Relaxed point defects in La2Al4O9 (Pbam)

Each is one defect in a periodic cell, named by the atoms that it adds and removes. Nearby atoms may have rearranged, and its site needn't be the most stable one. Unless it was free, the lattice is the bulk crystal's, which may come from another functional.

One O vacancy (Al16La8O35, charge +2), loosely relaxed in r2SCAN:
59
Lattice="7.6375 0 5.6666 -7.6375 0 5.6666 0 -8.3954 5.6666" pbc="T T T"
Al -0.155 -0.109 1.307
Al 1.027 -2.838 2.832
O -1.087 -0.551 2.835
O -2.98 -2.419 4.233
O 0.76 -1.766 4.227
Al -0.145 -0.115 4.359
La 1.136 -5.677 5.623
O 2.637 -3.742 5.64
O 6.356 -0.467 5.612
O -2.652 -4.613 5.712
La -4.956 -1.424 5.67
La 2.692 -1.435 5.663
O -1.275 -0.469 5.719
La -1.152 -2.774 5.818
O 3.062 -6.01 6.965
O -0.631 -6.643 7.15
Al 3.815 -4.152 7.059
O -3.1 -2.352 7.116
O 4.676 -2.445 7.093
O -6.878 -1.759 7.107
O 0.805 -1.82 7.086
Al -0.028 -0.007 7.145
Al -3.863 -4.181 7.151
O 3.865 -0.005 8.42
O 3.823 -8.282 8.55
Al -4.92 -7.076 8.486
Al 3.564 -6.574 8.507
Al -1.027 -5.557 8.504
O 4.833 -5.113 8.5
O -2.677 -4.874 8.493
O 7.531 -4.164 8.484
O -0.032 -4.14 8.534
O -5.013 -3.619 8.501
O 2.72 -3.615 8.492
Al 1.123 -2.832 8.504
Al 4.946 -1.392 8.486
Al -2.771 -1.304 8.508
O -1.146 -0.632 8.497
Al -3.854 -4.187 9.842
O -0.63 -6.653 9.851
O 6.825 -6.594 9.938
O -4.622 -6.055 9.896
Al 3.805 -4.141 9.935
O -3.089 -2.371 9.884
O 0.806 -1.809 9.914
Al -0.036 -0.002 9.852
O 3.051 -5.981 10.031
La -2.675 -6.901 11.157
La -1.155 -2.77 11.174
O 1.122 -7.996 11.3
O -2.642 -4.632 11.281
O -6.524 -7.992 11.368
La 1.141 -5.685 11.359
O 2.626 -3.724 11.356
La 4.95 -6.892 11.509
O -0.81 -6.597 12.727
O 3 -6.029 12.762
O 1.108 -7.784 14.167
Al -1.068 -5.607 14.166

One La vacancy (Al16La7O36, charge -3), loosely relaxed in r2SCAN:
59
Lattice="7.6375 0 5.6666 -7.6375 0 5.6666 0 -8.3954 5.6666" pbc="T T T"
O -1.154 -0.564 2.8
O 3.788 -0.031 3.545
O -3.151 -2.136 4.191
O 0.673 -1.99 4.204
Al 0.001 -0.057 4.186
O -2.77 -4.479 5.661
O 2.781 -3.886 5.662
La -1.182 -2.765 5.658
La 2.724 -1.622 5.659
La -5.056 -1.306 5.662
O -1.133 -0.51 5.661
O 6.443 -0.365 5.661
O 4.675 -2.476 7.047
Al 0.005 -8.181 7.082
Al 3.862 -4.329 7.1
Al -3.91 -4.124 7.123
O -3.151 -2.141 7.131
O 0.674 -1.99 7.117
O -6.823 -1.751 7.098
Al 0.001 -0.058 7.135
O -0.876 -6.509 7.16
O 3.417 -6.244 7.239
O 3.788 -0.029 7.773
Al 4.89 -1.308 8.337
O -2.629 -4.667 8.396
O 2.665 -3.622 8.434
Al -6.576 -2.905 8.403
O 1.17 -7.804 8.523
O -1.154 -0.564 8.52
Al 2.775 -7.068 8.636
Al -1.089 -5.53 8.586
O 5.009 -4.664 8.595
O -4.974 -3.623 8.556
Al 1.062 -2.905 8.585
Al -2.747 -1.309 8.65
O 0.005 -4.224 9.111
O 6.761 -6.509 9.83
O -4.221 -6.245 9.751
O -0.797 -6.667 9.919
O 2.963 -5.901 9.942
Al -3.777 -4.329 9.889
Al 3.725 -4.128 9.867
O -2.961 -2.476 9.941
O 0.815 -1.75 9.89
O 1.177 -8.047 11.328
O -6.491 -7.907 11.327
La -2.699 -7.048 11.33
La 4.948 -6.867 11.329
La 1.022 -5.641 11.329
O -2.508 -4.736 11.327
O 2.545 -3.653 11.327
La -1.04 -2.732 11.328
O -0.797 -6.666 12.737
O 2.964 -5.9 12.714
O 0.004 -4.224 13.546
Al 2.774 -7.068 14.02
O 1.169 -7.804 14.132
Al -1.091 -5.531 14.071
Al 0.003 -8.181 15.572

One La vacancy (Al16La7O36, charge -2, atomic moments summing to 0.9 μB), loosely relaxed in r2SCAN:
59
Lattice="7.6375 0 5.6666 -7.6375 0 5.6666 0 -8.3954 5.6666" pbc="T T T"
O -1.159 -0.566 2.826
O 3.795 -0.039 3.532
O -3.139 -2.166 4.198
O 0.676 -1.978 4.204
Al 0.013 -0.068 4.214
O -2.763 -4.498 5.661
O 2.77 -3.874 5.661
La -1.168 -2.778 5.66
La 2.732 -1.622 5.662
La -5.023 -1.369 5.661
O -1.13 -0.513 5.661
O 6.605 -0.33 5.661
O 4.705 -2.462 7.036
Al 3.842 -4.334 7.092
Al -3.9 -4.14 7.137
O -3.139 -2.167 7.124
O 0.675 -1.978 7.117
O -6.798 -1.716 7.1
Al 0.013 -0.067 7.108
Al -0.041 -8.167 7.204
O -0.909 -6.511 7.197
O 3.364 -6.267 7.211
O 3.795 -0.04 7.791
O -2.648 -4.677 8.423
O 2.661 -3.621 8.432
Al -6.575 -2.893 8.401
Al 4.886 -1.321 8.351
O 1.168 -7.797 8.541
O -1.158 -0.566 8.497
Al 2.784 -7.077 8.639
Al -1.097 -5.507 8.615
O 4.989 -4.676 8.566
O -4.976 -3.621 8.556
Al 1.062 -2.892 8.588
Al -2.751 -1.32 8.638
O -0.014 -4.19 9.144
O 6.729 -6.512 9.792
O -4.274 -6.268 9.779
O -0.782 -6.66 9.927
O 2.982 -5.904 9.94
Al -3.796 -4.334 9.896
Al 3.736 -4.14 9.851
O 0.841 -1.715 9.889
O -2.932 -2.462 9.953
O 1.185 -8.051 11.328
O -6.62 -7.865 11.328
La -2.68 -7.048 11.329
La 4.946 -6.84 11.328
La 1.04 -5.661 11.327
O -2.532 -4.747 11.328
O 2.556 -3.653 11.327
La -1.026 -2.779 11.328
O -0.782 -6.659 12.727
O 2.982 -5.904 12.715
O -0.014 -4.191 13.511
Al 2.784 -7.076 14.017
Al -1.098 -5.508 14.04
O 1.168 -7.796 14.114
Al -0.041 -8.167 15.452

One interstitial O atom (Al16La8O37, charge -2), loosely relaxed in r2SCAN:
61
Lattice="7.6375 0 5.6666 -7.6375 0 5.6666 0 -8.3954 5.6666" pbc="T T T"
Al 0.042 -0.059 1.518
Al 0.902 -3.095 2.841
O -1.182 -0.59 2.852
O -0.007 -4.252 4
O -3.144 -2.249 4.201
O 0.778 -1.809 4.211
Al -0.015 -0.07 4.249
La 1.143 -5.705 5.56
O -2.69 -4.656 5.634
O 2.678 -3.847 5.632
La -1.152 -2.8 5.564
O -1.196 -0.501 5.726
O 6.493 -0.443 5.748
La 2.609 -1.558 5.756
La -4.973 -1.513 5.85
O -0.699 -6.418 7.142
O 3.047 -5.998 7.093
Al -3.873 -4.261 7.106
Al 3.86 -4.244 7.105
O -3.06 -2.506 7.093
O 4.627 -2.494 7.056
O 0.686 -2.089 7.143
O -6.857 -1.806 7.191
Al -0.058 -0.048 7.185
O 3.81 -0.058 7.849
O -3.827 -0.056 7.979
Al 2.755 -7.097 8.432
Al -2.768 -1.408 8.433
Al 4.874 -1.366 8.381
O -2.677 -4.809 8.478
O 5.025 -4.774 8.496
O -5.037 -3.728 8.497
O 2.664 -3.695 8.477
O 1.14 -7.788 8.564
Al -1.09 -5.566 8.644
Al 1.077 -2.94 8.645
O -1.154 -0.716 8.565
O -0.007 -4.253 9.151
Al 3.816 -4.263 9.843
Al -3.821 -4.225 9.844
O 6.847 -6.692 9.876
O -4.507 -6.267 9.869
O 3.153 -6.196 9.889
O -3.164 -2.312 9.889
Al 0.001 -0.038 9.915
O -0.858 -6.709 9.959
O 0.846 -1.795 9.96
La 1.065 -5.701 11.292
O -2.644 -4.685 11.263
O 2.633 -3.816 11.264
La -1.074 -2.804 11.295
O 1.13 -8.061 11.417
O -6.456 -8.004 11.393
La 5.016 -6.943 11.416
La -2.681 -6.991 11.511
O 3 -6.012 12.724
O -0.798 -6.7 12.856
O -0.005 -4.252 12.941
Al 2.75 -7.142 14.046
O 1.166 -7.913 14.184
Al -0.916 -5.41 14.171

One interstitial La atom (Al16La9O36, charge +3), loosely relaxed in r2SCAN:
61
Lattice="7.6375 0 5.6666 -7.6375 0 5.6666 0 -8.3954 5.6666" pbc="T T T"
O -1.228 -0.478 2.661
O -0.34 -5.225 4.011
O 0.592 -2.025 4.071
O -2.992 -2.487 4.214
Al -0.12 -0.09 4.223
La -1.099 -3.014 5.548
La 2.548 -1.526 5.543
O 6.624 -0.035 5.535
O -2.676 -4.974 5.623
O 2.694 -3.755 5.637
La 1.223 -5.555 5.695
La -4.735 -1.522 5.731
O -1.288 -0.58 5.676
La -2.598 -7.095 6.958
O -2.93 -2.631 7.035
O 4.517 -2.219 7.017
O -6.743 -1.629 7.005
Al 0.222 -8.352 7.125
O 3.152 -6.02 7.08
Al -3.838 -4.316 7.059
Al 3.845 -4.166 7.063
O 0.675 -2.043 7.13
Al -0.107 -0.151 7.131
O -0.472 -6.317 7.276
O -3.717 -0.075 8.029
Al -6.537 -2.864 8.23
Al 2.719 -7.166 8.338
O -2.637 -4.961 8.445
O 5.049 -4.679 8.403
O -4.967 -3.646 8.42
Al -2.713 -1.526 8.361
O 2.687 -3.748 8.467
Al 4.854 -1.395 8.53
O 1.174 -7.889 8.624
Al -5.077 -7.042 8.64
Al 1.146 -2.929 8.601
O -1.138 -0.711 8.642
O -3.853 -8.354 8.759
Al -0.953 -5.434 8.755
O 0.014 -4.116 9.284
La 5.491 -6.949 9.468
O 3.234 -6.303 9.804
Al 3.855 -4.272 9.84
Al -3.817 -4.2 9.828
O -3.116 -2.367 9.835
O -4.596 -5.958 9.915
O -0.813 -6.687 9.972
O 1.041 -1.826 9.952
Al 0.359 -0.236 9.954
La 1.201 -5.75 11.187
La -1.131 -2.651 11.214
O -6.232 -7.91 11.324
La -2.768 -6.97 11.269
O -2.591 -4.592 11.287
O 2.721 -3.872 11.261
O 1.037 -8.113 11.392
O 2.93 -6.123 12.841
O 0.136 -4.015 12.846
O -1.015 -6.67 12.964
Al -0.898 -5.044 13.697
O 0.993 -7.79 14.206

One interstitial Al atom (Al17La8O36, charge +3), loosely relaxed in r2SCAN:
61
Lattice="7.6375 0 5.6666 -7.6375 0 5.6666 0 -8.3954 5.6666" pbc="T T T"
Al -0.037 -0.389 1.402
Al 1.075 -2.871 2.816
O -1.157 -0.581 2.77
O 3.877 -0.068 3.691
O -3.127 -2.226 4.178
O 0.735 -1.865 4.208
Al -0.004 -0.043 4.214
O -2.734 -4.532 5.642
O 2.697 -3.98 5.618
La -4.902 -1.384 5.597
O -1.148 -0.459 5.636
La -1.193 -2.745 5.728
La 2.694 -1.548 5.712
O 6.437 -0.446 5.683
O 4.651 -2.56 7.036
O -6.806 -1.917 7.048
O -0.119 -5.515 7.054
Al -3.893 -4.164 7.113
Al 3.803 -4.23 7.111
O 0.695 -1.9 7.143
Al -0.004 -0.03 7.113
Al 1.23 -6.578 7.156
O 2.963 -6.321 7.229
O -3.202 -2.208 7.162
O 3.815 -0.125 7.684
Al 4.886 -1.4 8.322
O 1.201 -7.803 8.448
O -2.62 -4.742 8.406
O 2.601 -3.634 8.449
O 4.835 -4.855 8.493
O -1.178 -0.572 8.474
Al -0.962 -5.274 8.626
O -5.014 -3.751 8.619
Al 1.06 -2.788 8.638
Al -2.742 -1.345 8.646
Al 2.911 -7.167 8.828
O -0.024 -4.004 9.383
O -0.743 -6.632 9.755
O -4.393 -6.447 9.775
O 6.739 -6.575 9.853
Al -3.64 -4.178 9.864
Al 3.725 -4.16 9.862
O -2.967 -2.497 9.939
O 0.859 -1.575 9.931
O 2.998 -5.944 10.021
La -6.409 -5.462 10.183
O 1.185 -7.989 11.319
La -2.615 -7.021 11.253
O -2.601 -4.758 11.31
O 2.583 -3.66 11.34
La -1.082 -2.856 11.278
La 4.908 -6.869 11.394
La 1.064 -5.618 11.352
O -6.638 -7.745 11.52
O -0.808 -6.602 12.712
O 3.005 -5.94 12.734
Al 2.811 -7.222 13.912
Al -1.244 -5.59 14.076
O -0.031 -4.272 14.11
O 1.126 -7.688 14.191
Al -0.108 -8.351 15.522

One interstitial Al atom (Al17La8O36, charge +2, atomic moments summing to 0.4 μB), loosely relaxed in r2SCAN:
61
Lattice="7.6375 0 5.6666 -7.6375 0 5.6666 0 -8.3954 5.6666" pbc="T T T"
Al 0.001 -0.401 1.412
Al 1.078 -2.879 2.833
O -1.139 -0.596 2.769
O 3.882 -0.069 3.923
O -3.094 -2.24 4.182
O 0.754 -1.848 4.21
Al 0 -0.044 4.219
O -2.726 -4.565 5.618
O 2.685 -3.92 5.578
La -4.864 -1.402 5.623
O -1.162 -0.46 5.636
La -1.187 -2.766 5.73
La 2.701 -1.526 5.729
O 6.457 -0.448 5.704
O 4.649 -2.563 7.032
O -0.164 -5.51 7.055
Al -3.88 -4.182 7.097
Al 3.755 -4.248 7.095
O -6.799 -1.946 7.05
Al -0.025 -0.017 7.117
Al 1.197 -6.549 7.198
O 2.873 -6.093 7.196
O -3.172 -2.313 7.168
O 0.673 -1.895 7.156
O 3.819 -0.137 7.721
Al 4.901 -1.415 8.327
O 1.231 -7.815 8.433
O -2.64 -4.777 8.41
O 4.841 -4.857 8.461
O 7.592 -4.256 8.532
O 2.609 -3.584 8.458
O -1.199 -0.552 8.483
Al -0.983 -5.279 8.633
O -5.021 -3.775 8.599
Al -2.806 -1.276 8.603
Al 3.049 -7.226 8.686
Al 1.059 -2.767 8.653
O -0.028 -4.005 9.372
O -0.729 -6.642 9.741
O -4.404 -6.467 9.779
Al 3.733 -4.183 9.845
Al -3.646 -4.148 9.845
O 6.741 -6.58 9.855
O 3.018 -5.979 9.932
O -2.965 -2.481 9.895
O 0.855 -1.564 9.946
La -6.402 -5.475 10.232
O 1.166 -7.997 11.339
La -2.641 -7.009 11.297
La 1.096 -5.644 11.272
O -2.628 -4.743 11.29
O 2.594 -3.695 11.324
La -1.105 -2.843 11.252
La 4.898 -6.901 11.384
O -6.633 -7.725 11.538
O -0.786 -6.57 12.706
O 3.005 -5.967 12.716
Al 2.803 -7.23 13.916
Al -1.23 -5.583 14.087
O 1.12 -7.693 14.196
Al -0.11 -8.351 15.53

O in place of one La atom (Al16La7O37, charge +1), loosely relaxed in r2SCAN:
60
Lattice="7.6375 0 5.6666 -7.6375 0 5.6666 0 -8.3954 5.6666" pbc="T T T"
Al 1.056 -2.829 2.699
O -1.193 -0.569 2.8
Al -2.764 -1.345 2.959
O -3.85 -0.026 3.482
O -2.949 -2.55 4.237
O 0.657 -1.933 4.184
Al -0.098 -0.082 4.232
O 2.657 -3.668 5.649
O -2.693 -4.704 5.686
La -1.046 -2.974 5.67
La -4.796 -1.524 5.677
La 2.552 -1.471 5.703
O -1.287 -0.567 5.658
O 6.761 -0.248 5.676
O 3.207 -5.874 7.141
Al 3.764 -4.051 7.083
O -2.966 -2.549 7.101
O 4.509 -2.177 7.109
O -6.743 -1.62 7.063
Al -0.13 -0.094 7.084
Al -0.028 -8.23 7.25
O -0.798 -6.475 7.226
Al -3.832 -4.294 7.175
O 0.633 -1.966 7.154
O -3.877 -0.026 7.81
Al 2.755 -7.08 8.407
O 4.927 -4.784 8.418
Al -2.785 -1.327 8.355
Al -4.951 -7.197 8.535
O -4.99 -3.61 8.497
O 2.644 -3.59 8.548
O -1.212 -0.574 8.527
O 1.15 -7.775 8.565
Al -1.089 -5.496 8.664
O -2.77 -4.859 8.653
Al 1.037 -2.845 8.656
O -0.085 -4.118 9.196
O 6.842 -6.5 9.77
O 3.127 -6.173 9.882
Al 3.788 -4.284 9.877
Al -3.797 -3.926 9.912
O -3.132 -2.137 9.893
O 0.873 -1.631 9.95
O -0.813 -6.659 9.965
O -4.914 -6.044 10.014
O -5.791 -6.272 11.118
O -6.149 -7.593 11.167
O 1.046 -8.071 11.329
La -2.684 -6.912 11.316
La 5.12 -6.914 11.341
La 1.113 -5.744 11.313
O -2.647 -4.488 11.317
O 2.638 -3.851 11.354
La -1.074 -2.616 11.353
O -0.838 -6.65 12.689
O 3.096 -6.185 12.837
O -0.067 -4.117 13.509
O 1.101 -7.852 14.035
Al -1.051 -5.514 14.015
Al -0.027 -8.262 15.417

O in place of one La atom (Al16La7O37, charge -1), loosely relaxed in r2SCAN:
60
Lattice="7.6375 0 5.6666 -7.6375 0 5.6666 0 -8.3954 5.6666" pbc="T T T"
O -1.202 -0.559 2.801
O -3.897 -0.041 3.422
O 0.65 -1.951 4.171
Al -0.111 -0.049 4.227
O -2.971 -2.482 4.261
O -2.683 -4.658 5.665
O 2.65 -3.684 5.665
La -1.05 -2.922 5.663
La -4.848 -1.457 5.665
La 2.578 -1.499 5.665
O -1.266 -0.545 5.665
O 6.631 -0.294 5.665
Al -3.824 -4.226 7.135
Al 3.762 -4.102 7.096
O -2.971 -2.48 7.067
O 4.51 -2.18 7.104
O -6.803 -1.653 7.057
Al -0.11 -0.049 7.103
Al -0.025 -8.233 7.201
O -0.824 -6.489 7.211
O 3.135 -5.907 7.202
O 0.649 -1.951 7.158
O -3.897 -0.042 7.911
Al -6.591 -2.844 8.348
Al 2.719 -7.083 8.443
Al -2.776 -1.332 8.382
O -2.682 -4.727 8.54
O 4.952 -4.732 8.453
O -4.986 -3.572 8.457
O 2.651 -3.573 8.539
O -1.201 -0.559 8.53
O 1.118 -7.787 8.581
Al -4.917 -7.081 8.555
Al -1.083 -5.505 8.644
Al 1.047 -2.843 8.649
Al 4.861 -1.332 8.615
O -0.035 -4.156 9.178
O 6.812 -6.49 9.786
O -4.494 -5.904 9.793
O 3.101 -6.154 9.898
Al 3.814 -4.226 9.861
Al -3.875 -4.102 9.9
O -3.127 -2.181 9.892
O 0.834 -1.652 9.94
O -0.842 -6.645 9.967
O 1.06 -8.056 11.332
O -6.39 -7.807 11.335
La -2.761 -6.927 11.332
La 5.07 -6.901 11.333
O -5.441 -6.706 11.332
La 1.099 -5.709 11.332
O -2.649 -4.521 11.332
O 2.634 -3.809 11.332
La -1.107 -2.647 11.333
O -0.841 -6.646 12.697
O 3.102 -6.155 12.765
O -0.036 -4.156 13.486
Al -1.083 -5.505 14.019
O 1.12 -7.787 14.084
Al -0.024 -8.233 15.463

O in place of one La atom (Al16La7O37, charge -3), loosely relaxed in r2SCAN:
60
Lattice="7.6375 0 5.6666 -7.6375 0 5.6666 0 -8.3954 5.6666" pbc="T T T"
O -1.184 -0.591 2.799
O 3.752 -0.053 3.56
O -3.205 -2.169 4.169
O 0.74 -1.887 4.163
Al -0.009 -0.071 4.184
O -2.729 -4.46 5.664
O 1.156 -4.224 5.659
O 2.627 -3.964 5.663
La -0.914 -2.921 5.665
La 2.734 -1.511 5.659
La -5.056 -1.308 5.664
O -1.097 -0.575 5.664
O 6.413 -0.406 5.665
O 4.597 -2.502 7.036
Al -0.019 -8.199 7.083
Al -3.871 -4.07 7.109
O -6.838 -1.777 7.09
Al -0.008 -0.072 7.142
O -0.909 -6.545 7.168
O 3.415 -6.275 7.246
Al 3.844 -4.39 7.171
O -3.202 -2.175 7.159
O 0.744 -1.888 7.163
O 3.75 -0.054 7.754
Al 4.853 -1.335 8.339
O -2.625 -4.678 8.395
O 2.649 -3.674 8.434
Al -6.57 -2.914 8.411
O 1.142 -7.785 8.52
O -1.184 -0.589 8.527
Al 2.756 -7.075 8.65
Al -1.084 -5.544 8.576
O 5.015 -4.676 8.602
O -4.988 -3.673 8.562
Al 1.068 -2.912 8.585
Al -2.782 -1.337 8.654
O -0.019 -4.215 9.101
O -4.226 -6.278 9.748
O 6.727 -6.547 9.827
Al -3.795 -4.395 9.826
O -0.824 -6.661 9.934
O 2.976 -5.902 9.948
Al 3.764 -4.069 9.887
O 0.8 -1.772 9.903
O -3.038 -2.498 9.96
O 1.191 -8.017 11.331
O -6.521 -7.932 11.33
La -2.693 -7.097 11.327
La 4.941 -6.853 11.332
La 1.056 -5.634 11.33
O -2.679 -4.717 11.331
O 2.558 -3.656 11.33
La -1.081 -2.737 11.327
O -0.825 -6.661 12.728
O 2.974 -5.9 12.714
O -0.017 -4.217 13.56
Al 2.756 -7.077 14.009
O 1.141 -7.785 14.139
Al -1.083 -5.544 14.087
Al -0.018 -8.201 15.576

O in place of one La atom (Al16La7O37, charge -5), loosely relaxed in r2SCAN:
60
Lattice="7.6375 0 5.6666 -7.6375 0 5.6666 0 -8.3954 5.6666" pbc="T T T"
Al 0.895 -3.065 2.881
O -1.161 -0.562 2.891
O 3.802 -0.028 3.504
O -0.128 -4.109 3.991
O -3.166 -2.152 4.229
O 0.855 -1.767 4.23
Al 0.059 -0.06 4.251
La -1.034 -2.846 5.634
O -2.742 -4.496 5.711
O 2.773 -3.881 5.712
La 2.749 -1.597 5.672
O -1.083 -0.509 5.716
O 6.431 -0.411 5.725
La -5.084 -1.348 5.802
Al -0.013 -8.237 7.15
Al 3.883 -4.329 7.128
O 4.702 -2.488 7.087
O -0.904 -6.547 7.209
O 3.38 -6.237 7.237
Al -3.915 -4.135 7.159
O -3.199 -2.184 7.182
O 0.752 -1.973 7.157
O -6.864 -1.757 7.223
Al 0.024 -0.044 7.189
O 3.796 -0.061 7.796
Al -4.844 -7.103 8.39
O -2.65 -4.681 8.449
Al 4.898 -1.329 8.386
O 2.684 -3.641 8.471
O 1.163 -7.729 8.562
Al 2.787 -7.049 8.649
Al -1.11 -5.545 8.615
O 5.027 -4.675 8.577
O -5.042 -3.708 8.585
Al 1.096 -2.907 8.611
O -1.131 -0.664 8.553
Al -2.752 -1.346 8.665
O 0 -4.223 9.061
O 6.672 -6.654 9.816
O -4.198 -6.316 9.805
Al -3.829 -4.365 9.922
Al 3.794 -4.109 9.891
O 0.842 -1.788 9.943
O -0.797 -6.653 9.965
O 3.031 -5.902 9.955
O -3.009 -2.489 9.959
La 4.962 -6.877 11.318
La 1.04 -5.641 11.333
O -2.545 -4.748 11.324
O 2.589 -3.667 11.336
La -1.031 -2.77 11.33
O 1.219 -8.007 11.414
O -6.52 -7.941 11.388
La -2.622 -7.044 11.446
O 2.983 -5.933 12.753
O -0.754 -6.667 12.854
O 0.03 -4.231 12.957
O 1.192 -7.844 14.216
Al -0.923 -5.35 14.218
Al -0.012 -8.229 15.623

O in place of one La atom (Al16La7O37, charge -2, atomic moments summing to 0.9 μB), loosely relaxed in r2SCAN:
60
Lattice="7.6375 0 5.6666 -7.6375 0 5.6666 0 -8.3954 5.6666" pbc="T T T"
O -1.203 -0.567 2.824
O -3.918 -0.042 3.343
O 0.662 -1.961 4.179
Al -0.099 -0.02 4.226
O -3.01 -2.422 4.289
O -2.695 -4.635 5.666
O 2.693 -3.695 5.666
La -1.084 -2.888 5.664
La 2.6 -1.522 5.664
La -4.903 -1.393 5.666
O -1.237 -0.534 5.665
O 6.516 -0.331 5.664
O -3.009 -2.422 7.041
Al -3.819 -4.184 7.13
Al 3.808 -4.13 7.105
O 4.53 -2.193 7.102
O 0.663 -1.962 7.15
O -6.84 -1.692 7.074
Al -0.098 -0.022 7.103
Al -0.073 -8.248 7.196
O -0.872 -6.515 7.2
O 3.297 -5.891 7.21
O -3.919 -0.043 7.989
Al 2.722 -7.025 8.401
Al -6.578 -2.865 8.364
Al -2.79 -1.326 8.393
O 1.109 -7.759 8.546
O -2.609 -4.634 8.483
O 5.029 -4.635 8.515
O -4.964 -3.56 8.47
O 2.675 -3.56 8.527
O -1.202 -0.568 8.505
Al -4.915 -7.025 8.595
Al -1.079 -5.51 8.627
Al 1.061 -2.865 8.633
Al 4.847 -1.326 8.604
O 0.026 -4.208 9.152
O 6.765 -6.516 9.797
O -4.341 -5.891 9.787
O 3.079 -6.114 9.893
Al 3.819 -4.184 9.867
Al -3.83 -4.13 9.892
O -3.108 -2.194 9.894
O 0.798 -1.692 9.923
O -0.846 -6.642 9.961
O 1.082 -8.044 11.331
O -6.583 -7.938 11.331
O -5.487 -7.037 11.332
La -2.801 -6.933 11.332
La 5.012 -6.885 11.333
La 1.097 -5.682 11.331
O -2.583 -4.511 11.332
O 2.624 -3.772 11.332
La -1.099 -2.663 11.332
O -0.844 -6.643 12.702
O 3.079 -6.114 12.77
O 0.026 -4.209 13.513
Al -1.079 -5.512 14.036
O 1.11 -7.76 14.116
Al -0.073 -8.249 15.466

O in place of one La atom (Al16La7O37, charge -4, atomic moments summing to 0.9 μB), loosely relaxed in r2SCAN:
60
Lattice="7.6375 0 5.6666 -7.6375 0 5.6666 0 -8.3954 5.6666" pbc="T T T"
Al 0.904 -3.058 2.873
O -1.165 -0.559 2.879
O 3.807 -0.014 3.511
O -0.128 -4.146 3.984
O -3.157 -2.179 4.23
O 0.821 -1.784 4.23
Al 0.046 -0.061 4.248
O -2.74 -4.518 5.709
O 2.757 -3.881 5.706
La -1.054 -2.841 5.659
La 2.735 -1.609 5.663
O -1.092 -0.508 5.719
O 6.436 -0.391 5.709
La -5.065 -1.348 5.821
Al 3.865 -4.319 7.116
O 4.699 -2.507 7.097
Al -0.014 -8.235 7.151
O -0.909 -6.539 7.193
Al -3.91 -4.136 7.164
O -3.181 -2.186 7.185
O 0.733 -1.965 7.166
O -6.861 -1.748 7.217
Al 0.03 -0.049 7.182
O 3.385 -6.213 7.254
O 3.805 -0.057 7.792
Al -4.846 -7.107 8.397
O -2.652 -4.685 8.45
Al 4.896 -1.337 8.388
O 2.687 -3.643 8.477
O 1.162 -7.726 8.564
Al -1.108 -5.539 8.613
O 5.037 -4.697 8.568
O -5.042 -3.704 8.581
Al 1.099 -2.906 8.614
O -1.138 -0.627 8.571
Al 2.785 -7.045 8.658
Al -2.756 -1.337 8.671
O -0.001 -4.217 9.067
O 6.752 -6.64 9.782
O -4.209 -6.312 9.809
Al -3.834 -4.365 9.922
Al 3.788 -4.104 9.905
O 0.846 -1.779 9.946
O -0.804 -6.652 9.964
O 3.045 -5.901 9.966
O -3.016 -2.482 9.962
La 1.049 -5.643 11.31
O -2.554 -4.747 11.326
O 2.592 -3.666 11.343
La -1.049 -2.768 11.321
O 1.215 -8.01 11.404
O -6.51 -7.925 11.386
La -2.643 -7.043 11.434
La 4.908 -6.894 11.392
O 2.987 -5.94 12.754
O -0.754 -6.667 12.869
O 0.038 -4.219 12.948
O 1.197 -7.855 14.208
Al -0.895 -5.325 14.16
Al 0.031 -8.288 15.621

O in place of one Al atom (Al15La8O37, charge +1, atomic moments summing to 1.7 μB), loosely relaxed in r2SCAN:
60
Lattice="7.6375 0 5.6666 -7.6375 0 5.6666 0 -8.3954 5.6666" pbc="T T T"
Al 0.007 -0.034 1.523
Al 1.092 -2.868 2.947
O -1.162 -0.601 2.903
O -0.012 -4.173 3.434
O -3.204 -2.296 4.158
O 0.848 -1.734 4.285
La -1.183 -2.704 5.448
La 1.154 -5.652 5.532
O -2.623 -4.632 5.626
O 2.661 -3.779 5.597
O -1.194 -0.382 5.719
La -4.949 -1.508 5.774
O 6.441 -0.409 5.78
La 2.655 -1.48 5.88
Al 3.853 -4.225 7.034
O -3.001 -2.425 7.035
O 0.546 -1.744 6.978
O -0.682 -6.463 7.125
O 2.987 -5.922 7.07
Al -3.763 -4.177 7.108
O 4.605 -2.473 7.072
O -6.944 -1.978 7.116
O 3.803 -0.015 7.92
O 1.182 -3.875 8.074
Al -4.877 -7.069 8.423
Al 2.737 -7.062 8.399
O 2.542 -3.612 8.437
Al -2.778 -1.301 8.377
Al 4.875 -1.337 8.394
O 1.151 -7.825 8.539
O -2.529 -4.678 8.506
O 4.923 -4.746 8.484
O -4.951 -3.637 8.467
Al -1.025 -5.602 8.597
Al 6.531 -5.487 8.637
O -1.189 -0.534 8.563
O 0.428 -4.529 9.135
Al -3.808 -4.197 9.832
Al 0.017 -8.375 9.929
O -4.467 -6.138 9.873
O 3.117 -6.144 9.881
Al 3.812 -4.297 9.9
O -3.151 -2.184 9.87
O -0.804 -6.615 9.992
O 6.779 -6.609 9.972
O 0.697 -1.623 9.999
La -1.201 -2.695 11.149
La 1.166 -5.664 11.341
O -2.632 -4.613 11.264
O 2.671 -3.801 11.288
O -6.482 -7.994 11.398
O 1.167 -7.945 11.421
La -2.683 -6.925 11.492
La 4.958 -6.943 11.511
O -0.74 -6.421 12.841
O 3.082 -5.937 12.773
Al -0.04 -8.332 12.862
O -3.833 -8.374 13.521
O 1.131 -7.737 14.219
Al -0.057 -8.302 15.588
